Relaxed structures from a DFT study of the aqueous cleavage of the Si-N bond of Si(OSiH3)3-NHSiH3 (a cluster model of silicon oxynitride) by acid hydrolysis with H3O⁺; 3 further explicit waters

They can include metastable forms and fragments. Learned potentials proposed many of the starting structures.

The reactants' complex (22 H, 1 N, 7 O and 5 Si atoms, charge +1, singlet), relaxed in B3LYP-D4 in a continuum of water:
35
pbc="F F F"
Si 1.564 2.909 -0.145
O 1.121 1.304 -0.105
Si 0.074 0.394 0.77
O 0.131 0.96 2.288
Si -0.093 0.696 3.9
O -1.412 0.658 0.125
Si -2.976 0.259 0.537
N 0.432 -1.256 0.698
Si 1.651 -2.158 1.536
O 2.343 -0.393 -2.029
O -1.069 -2.575 -1.587
O 0.061 -0.795 -3.111
O -1.109 1.428 -2.601
H 2.263 3.128 -1.429
H 0.353 3.758 -0.057
H 2.468 3.199 0.991
H -1.219 1.536 4.367
H -0.401 -0.735 4.133
H 1.148 1.07 4.615
H -3.049 0.039 2.001
H -3.845 1.383 0.13
H -3.363 -0.974 -0.185
H -0.068 -1.771 -0.039
H 1.07 -3.364 2.176
H 2.226 -1.271 2.576
H 2.739 -2.604 0.628
H 2.955 0.104 -2.594
H 1.005 -0.658 -2.721
H 2.084 0.225 -1.313
H -0.937 -3.494 -1.869
H -2.03 -2.469 -1.494
H -0.444 0.088 -2.962
H -0.398 -1.504 -2.548
H -1.309 1.321 -1.648
H -1.966 1.562 -3.035

The products' complex (22 H, 1 N, 7 O and 5 Si atoms, charge +1, singlet), relaxed in B3LYP-D4 in a continuum of water:
35
pbc="F F F"
Si 1.397 2.93 -1.082
O 0.809 1.384 -1.067
Si -0.492 0.435 -0.904
O -1.644 0.821 -1.969
Si -2.176 1.442 -3.401
O -1.133 0.629 0.592
Si -2.619 0.98 1.259
N 2.373 -1.42 0.505
Si 3.688 -0.203 0.122
O 0.05 -1.085 -1.076
O -1.243 -2.647 2.516
O 0.603 -0.581 2.53
O -1.455 -3.011 -0.165
H 1.441 3.454 0.302
H 2.759 2.884 -1.655
H 0.516 3.783 -1.915
H -1.093 2.234 -4.032
H -3.345 2.308 -3.126
H -2.571 0.327 -4.291
H -3.048 2.332 0.834
H -2.444 0.929 2.726
H -3.611 -0.028 0.819
H 1.604 -1.419 -0.206
H 3.803 -0.165 -1.346
H 3.23 1.069 0.703
H 4.905 -0.714 0.779
H -1.419 -2.908 0.823
H 2.721 -2.386 0.572
H -0.547 -1.84 -0.767
H -0.912 -3.429 2.983
H -0.548 -1.958 2.636
H 0.84 -0.076 3.323
H 1.882 -1.196 1.404
H -2.388 -2.898 -0.403
H 0.067 0.023 1.978

An intermediate (22 H, 1 N, 7 O and 5 Si atoms, charge +1, singlet), relaxed in B3LYP-D4 in a continuum of water:
35
pbc="F F F"
Si 2.619 0.456 -1.909
O 2.066 0.245 -0.367
Si 0.729 -0.221 0.466
O -0.025 0.874 1.411
Si -1.36 1.537 2.095
O 0.184 -1.761 0.427
Si -0.155 -3.169 -0.345
N 1.909 -0.697 1.968
Si 3.422 -1.59 1.534
O -0.334 0.185 -1.012
O -3.633 2.012 -1.132
O -2.793 -0.631 -1.08
O -0.967 2.632 -1.573
H 2.305 -0.738 -2.729
H 4.085 0.633 -1.819
H 2.006 1.658 -2.519
H -1.433 2.969 1.721
H -2.58 0.835 1.633
H -1.25 1.416 3.569
H -1.535 -3.58 0.005
H -0.041 -2.989 -1.812
H 0.801 -4.208 0.103
H 2.157 0.171 2.459
H 3.125 -2.462 0.383
H 4.451 -0.582 1.218
H 3.814 -2.396 2.711
H 1.351 -1.228 2.647
H -1.271 -0.21 -1.02
H -0.476 1.169 -1.227
H -4.27 2.277 -1.815
H -4.011 2.332 -0.297
H -3.087 -1.057 -0.26
H -3.218 0.259 -1.077
H -1.936 2.554 -1.404
H -0.648 3.305 -0.951

An intermediate (22 H, 1 N, 7 O and 5 Si atoms, charge +1, singlet), relaxed in B3LYP-D4 in a continuum of water:
35
pbc="F F F"
Si -0.858 2.185 0.823
O -0.457 0.586 0.829
Si 0.529 -0.414 -0.051
O 0.657 0.674 -1.408
Si 1.984 1.396 -2.066
O 2.144 -0.405 0.262
Si 3.524 -0.358 1.138
N 0.277 -1.716 1.49
Si 0.251 -0.976 3.133
O -1.619 0.88 -2.85
O -0.131 -1.648 -0.975
O -3.539 0.072 -1.475
O -2.79 -2.161 -0.598
H -1.438 2.486 2.152
H 0.34 3.03 0.606
H -1.863 2.473 -0.227
H 2.712 2.221 -1.07
H 2.921 0.397 -2.638
H 1.497 2.277 -3.155
H 4.663 -0.624 0.23
H 3.682 0.976 1.765
H 3.485 -1.395 2.201
H -0.616 -2.199 1.337
H -1.127 -0.537 3.415
H 0.669 -2.018 4.098
H 1.211 0.144 3.162
H -0.774 0.848 -2.326
H -1.734 1.808 -3.11
H -2.722 0.446 -2.041
H 0.981 -2.459 1.418
H -0.133 -1.455 -1.925
H -3.706 0.691 -0.742
H -3.259 -0.854 -1.063
H -2.952 -2.277 0.353
H -1.807 -2.095 -0.694
